Relaxed surfaces of BSi11TaNb11 (Imm2)

Miller indices refer to the conventional cell with roughly a = 7.4 Å, b = 10.5 Å, c = 9.3 Å. A slab's termination, or an adsorbate's site, needn't be the most stable one. Unless it was free, the lattice is the bulk crystal's, which may come from another functional.

A (231) slab (5 B, 55 Nb, 55 Si and 5 Ta atoms), relaxed in r2SCAN with the first 35 atoms held:
120
Lattice="7.9166 0 0 0.3814 18.6002 0 0 0 25.6857" pbc="T T F"
B 5.833 1.257 10.832
Si 1.986 10.659 10.797
Nb 3.722 12.74 10.809
Si 1.763 4.421 10.899
Si 5.817 7.516 10.88
Si 7.428 1.291 12.341
Si 3.605 4.394 12.401
Si 7.629 7.504 12.425
Si 7.765 13.707 12.416
Si 3.851 16.791 12.409
Nb 2.092 8.614 12.538
Si 3.74 10.692 12.455
Nb 6.115 11.714 12.537
Nb 1.913 2.393 12.593
Nb 5.975 5.485 12.572
Ta 2.274 14.698 12.601
Nb 6.188 17.892 12.595
Nb 5.081 2.313 12.935
Nb 5.272 14.687 13.003
Nb 1.438 17.847 13.014
Si 7.704 9.769 13.14
Si 7.482 3.53 13.242
Si 3.671 6.647 13.168
Nb 5.317 8.687 13.171
Nb 1.491 11.836 13.186
Si 3.396 0.387 13.326
Nb 1.3 5.61 13.254
B 3.793 12.728 13.277
Si 7.64 15.891 13.344
Si 5.388 12.762 14.787
Si 1.565 15.865 14.846
Si 5.208 0.374 14.87
Si 1.319 3.562 14.9
Si 5.343 6.578 14.861
Si 1.43 9.661 14.855
Si 4.416 9.281 7.347
Si 0.239 0.017 7.371
Si 4.252 3.133 7.4
Si 0.482 12.349 7.369
Si 4.532 15.523 7.367
Si 0.342 6.387 7.453
Nb 2.651 1.172 7.927
Nb 6.675 4.284 7.911
Nb 2.707 7.394 7.899
Nb 2.9 13.559 7.906
Si 0.293 2.28 7.995
Si 4.296 5.409 8.012
Ta 6.862 10.297 7.956
Si 4.426 11.528 8.048
Si 0.544 14.637 8.003
Nb 6.929 16.668 7.958
Si 4.585 17.792 8.077
Nb 1.886 4.354 8.322
Nb 5.989 7.449 8.339
B 0.418 8.393 8.285
Nb 1.981 10.393 8.27
Nb 6.065 13.602 8.276
Nb 2.189 16.713 8.283
Nb 5.817 1.277 8.405
Si 1.815 2.266 9.98
Si 5.828 5.327 9.987
Si 1.907 8.428 9.97
Si 5.982 11.533 9.967
Si 2.097 14.625 9.987
Si 6.127 17.837 10.034
Nb 0.23 0.251 10.11
Nb 4.339 9.517 10.137
Nb 0.482 12.613 10.109
Nb 4.515 15.741 10.12
Ta 4.291 3.223 10.164
Nb 0.308 6.415 10.152
Nb 7.31 3.234 10.514
Nb 3.474 6.396 10.517
Nb 7.503 9.495 10.508
Nb 3.462 0.322 10.637
Nb 7.694 15.779 10.614
Si 6.075 13.76 10.775
Si 2.154 16.858 10.784
Nb 7.584 1.488 15.05
Nb 3.679 4.596 15.06
Ta 7.774 7.573 15.088
Nb 3.797 10.749 15.114
Nb 7.804 13.849 15.106
Nb 3.929 16.973 15.094
Nb 3.071 13.844 15.42
Nb 2.889 7.591 15.505
Nb 6.973 10.772 15.504
Nb 2.852 1.545 15.589
Si 5.292 2.619 15.616
Nb 6.974 4.671 15.603
Si 5.498 14.967 15.633
Nb 7.136 17.037 15.57
Si 1.642 18.105 15.626
B 1.383 5.631 15.71
Si 5.368 8.75 15.723
Si 1.465 11.853 15.736
Ta 5.226 0.434 17.379
Nb 1.248 3.614 17.389
Nb 5.303 6.667 17.386
Nb 1.399 9.784 17.385
Nb 5.424 12.929 17.352
Nb 1.483 16.065 17.361
Si 2.882 5.618 17.471
Si 6.802 2.507 17.65
Nb 0.323 0.408 17.745
Nb 4.448 3.631 17.742
Nb 0.554 6.669 17.66
Si 6.939 8.723 17.651
Si 3.02 11.862 17.672
Si 7.047 15.075 17.721
Nb 4.746 16.118 17.715
Si 3.156 18.062 17.661
Nb 4.561 9.848 17.771
Nb 0.644 13.012 17.753
B 7.033 17.181 17.914
Si 3.081 14.155 18.209
Si 2.81 1.709 18.318
Si 2.942 7.848 18.255
Si 6.973 11.006 18.272
Si 6.833 4.768 18.352

A (110) slab (2 B, 22 Nb, 22 Si and 2 Ta atoms), relaxed in r2SCAN with the first 19 atoms held:
48
Lattice="7.9166 0 0 -2.4213 7.5373 0 0 0 26.4546" pbc="T T F"
Si 2.894 4.574 10.965
Nb 1.244 6.499 11.497
Si 5.255 0.997 11.557
Nb 2.867 2.03 11.879
Si -1.131 7.439 11.906
Nb -0.358 1.894 12.502
Si 1.222 3.959 12.544
Nb -1.149 4.968 12.799
Si 5.179 2.907 12.969
Nb 3.525 4.865 13.485
Si 5.032 6.931 13.485
Si 1.155 5.841 14.001
Nb 5.053 0.446 14.171
Si 3.367 2.395 14.426
Nb 1.884 0.259 14.468
Si 7.4 1.219 15.064
Nb 1.028 3.371 15.091
Si -0.686 5.329 15.413
Nb 5.779 3.193 15.473
Si 0.656 4.505 7.451
Nb 6.831 2.657 7.75
Si 4.468 3.429 7.785
Si 6.922 0.024 8.166
Nb 6.052 5.442 8.32
Nb 2.929 5.453 8.619
Si 0.493 6.402 8.834
Nb 4.548 0.938 9.087
Si 2.723 2.83 9.228
Nb 1.306 0.69 9.564
Si 6.905 1.653 10.015
Nb 0.417 3.847 10.053
Ta 5.303 3.741 10.488
B -1.061 5.783 10.502
Nb 4.511 6.624 10.844
Si 3.39 4.157 15.975
Nb 4.903 6.304 16.092
B 5.8 0.738 16.445
Ta 1.892 6.233 16.466
Nb 3.513 1.61 16.837
Si -0.453 7.088 17.189
Nb 0.185 1.437 17.432
Si 1.836 3.438 17.804
Nb -0.579 4.515 17.829
Si 5.741 2.371 18.108
Nb 4.205 4.546 18.284
Nb 3.402 7.343 18.606
Si 5.803 6.532 18.76
Si 1.67 5.461 19.022

A (001) slab (3 B, 33 Nb, 33 Si and 3 Ta atoms), relaxed in r2SCAN with the first 24 atoms held:
72
Lattice="7.3967 0 0 0 10.439 0 0 0 27.5823" pbc="T T F"
Si 1.935 5.22 12.114
Si 5.462 5.22 12.114
Si 1.838 1.734 12.17
Si 5.559 1.734 12.17
Si 1.838 8.706 12.17
Si 5.559 8.706 12.17
Nb 3.698 0 12.777
Nb 3.698 3.439 12.754
Nb 0 3.519 12.753
Nb 0 6.92 12.753
Nb 3.698 7 12.754
Ta 0 0 12.89
Nb 1.659 1.691 14.77
Nb 5.738 1.691 14.77
Nb 1.969 5.22 14.763
Nb 5.428 5.22 14.763
Nb 1.659 8.748 14.77
Nb 5.738 8.748 14.77
Si 3.698 0 15.335
Si 3.698 3.334 15.335
Si 3.698 7.105 15.335
Si 0 3.592 15.352
Si 0 6.847 15.352
B 0 0 15.468
Si 1.852 0 7.472
Si 5.544 0 7.472
Si 1.86 3.509 7.472
Si 5.536 3.509 7.472
Si 1.86 6.93 7.472
Si 5.536 6.93 7.472
Nb 0 1.753 8.105
Nb 3.698 1.763 8.102
Nb 0 5.22 8.113
Nb 0 8.686 8.105
Nb 3.698 8.676 8.102
Ta 3.698 5.22 8.323
Nb 1.744 0 10.099
Nb 5.653 0 10.099
Nb 2.024 3.542 10.102
Nb 5.372 3.542 10.102
Nb 2.024 6.897 10.102
Nb 5.372 6.897 10.102
Si 3.698 1.646 10.681
Si 0 1.876 10.654
Si 0 5.22 10.655
Si 0 8.563 10.654
Si 3.698 8.793 10.681
B 3.698 5.22 10.812
Si 1.773 0 16.784
Si 5.624 0 16.784
Si 1.854 3.469 16.842
Si 5.543 3.469 16.842
Si 1.854 6.97 16.842
Si 5.543 6.97 16.842
Nb 3.698 1.695 17.438
Nb 0 1.758 17.423
Ta 3.698 5.22 17.381
Nb 0 8.681 17.423
Nb 3.698 8.744 17.438
Nb 0 5.22 17.477
Nb 1.817 0 19.409
Nb 5.58 0 19.409
Nb 1.958 3.569 19.426
Nb 5.438 3.569 19.426
Nb 1.958 6.87 19.426
Nb 5.438 6.87 19.426
B 3.698 5.22 19.626
Si 0 1.803 20.015
Si 0 8.636 20.015
Si 3.698 1.762 20.081
Si 0 5.22 20.143
Si 3.698 8.677 20.081

A (121) slab (3 B, 33 Nb, 33 Si and 3 Ta atoms), relaxed in r2SCAN with the first 28 atoms held:
72
Lattice="7.9166 0 0 -2.0399 11.7285 0 0 0 26.3499" pbc="T T F"
Nb 3.477 7.422 11.075
Si 5.817 8.601 11.143
Ta 4.314 4.256 11.328
Si 1.888 3.248 11.353
Nb -0.605 4.329 11.723
Si 1.763 5.578 11.806
Nb 0.239 1.324 11.888
Si 5.78 0.307 12.02
B 5.833 2.47 12.401
Nb 3.531 1.579 12.497
Nb 2.092 10.021 12.535
Si -0.287 8.912 12.656
Si -0.212 11.276 12.883
Nb 5.317 10.225 13.139
Nb 5.975 6.967 13.221
Si 3.605 5.865 13.281
Si 3.671 8.228 13.561
Si -0.489 2.818 13.87
Nb 1.913 3.948 13.886
Nb 1.3 7.232 13.862
Nb 5.081 3.941 14.237
Si -0.435 5.196 14.284
Nb 5.807 0.915 14.534
Si 1.43 11.528 14.583
Nb 1.056 0.959 14.953
Si 3.396 2.139 15.021
Si 5.343 8.514 15.232
Ta -0.147 9.522 15.207
Si 4.355 9.639 7.379
Si 6.406 0.245 7.659
Ta -1.096 10.577 7.775
Si 0.314 6.778 8.029
Nb 1.924 10.848 8.1
Nb 2.682 7.865 8.29
B 0.41 8.895 8.465
Si 4.196 3.595 8.632
Nb 5.963 8.008 8.685
Si 4.272 5.943 8.79
Nb 6.625 4.832 8.895
Si 0.157 0.647 9.313
Nb 1.88 4.992 9.304
Nb 2.571 1.703 9.423
Si 0.264 2.962 9.492
Nb 5.758 1.934 9.943
Nb 4.323 10.416 10.023
Si 1.9 9.307 10.105
Nb -0.429 10.459 10.39
Si 1.976 11.687 10.483
Si 5.828 6.271 10.734
Nb 0.296 7.363 10.66
Nb 2.882 9.635 15.639
Si 5.332 10.807 15.617
Si 1.32 5.559 15.832
Nb 3.679 6.621 15.825
B 1.4 7.745 16.24
Nb -0.925 6.803 16.333
Nb -0.364 3.525 16.406
Si 5.102 2.426 16.772
Si 5.229 4.748 16.799
Nb 2.773 3.727 16.876
Nb 3.448 0.416 17.03
Nb 6.659 0.57 17.417
Si -0.959 11.169 17.488
Si 1.156 1.787 17.668
Nb 5.322 9.102 17.678
Nb 0.563 9.16 17.922
Si 2.899 8.132 17.97
Nb 1.278 6.185 18.196
Si 2.971 10.46 18.286
Si 6.841 5.063 18.582
Nb 4.509 6.308 18.567
Si -1.047 7.408 18.979
